Relaxed structures: In2Te

In In2Te, one Te atom in 9 was replaced by Se, I or Bi. All runs used one cell of 27 atoms, in which the atoms and the lattice relaxed.

In2Te (P-3m1), relaxed in r2SCAN+SOC:
{"group": "P-3m1", "cell": {"a": 4.378, "c": 5.592}, "sites": [["In", "2d", "1/3", "2/3", 0.6706], ["Te", "1a", 0, 0, 0]]}

In2Te (P-3m1), relaxed in HISS:
{"group": "P-3m1", "cell": {"a": 4.373, "c": 5.616}, "sites": [["In", "2d", "1/3", "2/3", 0.675], ["Te", "1a", 0, 0, 0]]}

In2Te (P-3m1), relaxed in HSE06:
{"group": "P-3m1", "cell": {"a": 4.391, "c": 5.636}, "sites": [["In", "2d", "1/3", "2/3", 0.3247], ["Te", "1a", 0, 0, 0]]}

I substituting for Te in In2Te (P-3m1), 1 in 9, relaxed in r2SCAN:
{"group": "R-3m", "cell": {"a": 13.39, "c": 16.617}, "sites": [["I", "3a", 0, 0, 0], ["In", "18h", 0.1017, 0.5509, 0.5563], ["In", "18h", 0.1097, 0.2193, 0.2233], ["In", "18h", 0.1111, 0.2222, 0.557], ["Te", "6c", 0, 0, 0.3336], ["Te", "18f", 0, 0.3308, 0]]}

I substituting for Te in In2Te (P-3m1), 1 in 9, relaxed in PBEsol:
{"group": "R-3m", "cell": {"a": 13.21, "c": 16.306}, "sites": [["I", "3a", 0, 0, 0], ["In", "18h", 0.1043, 0.5521, 0.5548], ["In", "18h", 0.1105, 0.221, 0.2231], ["In", "18h", 0.111, 0.2219, 0.5565], ["Te", "6c", 0, 0, 0.3328], ["Te", "18f", 0, 0.3309, 0]]}

I substituting for Te in In2Te (P-3m1), 1 in 9, relaxed in r2SCAN+SOC:
{"group": "R-3m", "cell": {"a": 13.355, "c": 16.666}, "sites": [["I", "3a", 0, 0, 0], ["In", "18h", 0.1016, 0.5508, 0.5562], ["In", "18h", 0.1097, 0.2195, 0.223], ["In", "18h", 0.111, 0.222, 0.5568], ["Te", "6c", 0, 0, 0.3331], ["Te", "18f", 0, 0.3309, 0]]}

I substituting for Te in In2Te (P-3m1), 1 in 9, relaxed in HISS:
{"group": "R-3m", "cell": {"a": 13.416, "c": 16.642}, "sites": [["I", "3a", 0, 0, 0], ["In", "18h", 0.0997, 0.5499, 0.5583], ["In", "18h", 0.109, 0.218, 0.2242], ["In", "18h", 0.1111, 0.5555, 0.2247], ["Te", "6c", 0, 0, 0.3338], ["Te", "18f", 0, 0.33, 0]]}

I substituting for Te in In2Te (P-3m1), 1 in 9, relaxed in HSE06:
{"group": "R-3m", "cell": {"a": 13.531, "c": 16.567}, "sites": [["I", "3a", 0, 0, 0], ["In", "18h", 0.1007, 0.5503, 0.5579], ["In", "18h", 0.109, 0.2181, 0.2253], ["In", "18h", 0.1103, 0.5551, 0.2245], ["Te", "6c", 0, 0, 0.3354], ["Te", "18f", 0, 0.3302, 0]]}

Bi substituting for Te in In2Te (P-3m1), 1 in 9, relaxed in r2SCAN:
{"group": "R-3m", "cell": {"a": 13.182, "c": 16.557}, "sites": [["Bi", "3a", 0, 0, 0], ["In", "18h", 0.1101, 0.5551, 0.2227], ["In", "18h", 0.1105, 0.221, 0.2237], ["In", "18h", 0.1111, 0.2222, 0.8901], ["Te", "6c", 0, 0, 0.3361], ["Te", "18f", 0, 0.3344, 0]]}

Bi substituting for Te in In2Te (P-3m1), 1 in 9, relaxed in PBEsol:
{"group": "R-3m", "cell": {"a": 12.95, "c": 16.437}, "sites": [["Bi", "3a", 0, 0, 0], ["In", "18h", 0.1094, 0.5547, 0.5566], ["In", "18h", 0.1107, 0.2213, 0.222], ["In", "18h", 0.1111, 0.5555, 0.2226], ["Te", "6c", 0, 0, 0.3341], ["Te", "18f", 0, 0.3347, 0]]}

Bi substituting for Te in In2Te (P-3m1), 1 in 9, relaxed in r2SCAN+SOC:
{"group": "R-3m", "cell": {"a": 13.2, "c": 16.53}, "sites": [["Bi", "3a", 0, 0, 0], ["In", "18h", 0.1101, 0.5551, 0.2226], ["In", "18h", 0.1104, 0.2208, 0.2234], ["In", "18h", 0.1104, 0.5552, 0.5566], ["Te", "6c", 0, 0, 0.3357], ["Te", "18f", 0, 0.3343, 0]]}

Bi substituting for Te in In2Te (P-3m1), 1 in 9, relaxed in HISS:
{"group": "R-3m", "cell": {"a": 13.151, "c": 16.564}, "sites": [["Bi", "3a", 0, 0, 0], ["In", "18h", 0.1099, 0.555, 0.2239], ["In", "18h", 0.1106, 0.2213, 0.225], ["In", "18h", 0.1108, 0.2216, 0.8908], ["Te", "6c", 0, 0, 0.3364], ["Te", "18f", 0, 0.3343, 0]]}

Bi substituting for Te in In2Te (P-3m1), 1 in 9, relaxed in HSE06:
{"group": "R-3m", "cell": {"a": 13.23, "c": 16.599}, "sites": [["Bi", "3a", 0, 0, 0], ["In", "18h", 0.1093, 0.5546, 0.2237], ["In", "18h", 0.1101, 0.2201, 0.2252], ["In", "18h", 0.1111, 0.5555, 0.558], ["Te", "6c", 0, 0, 0.3369], ["Te", "18f", 0, 0.3343, 0]]}
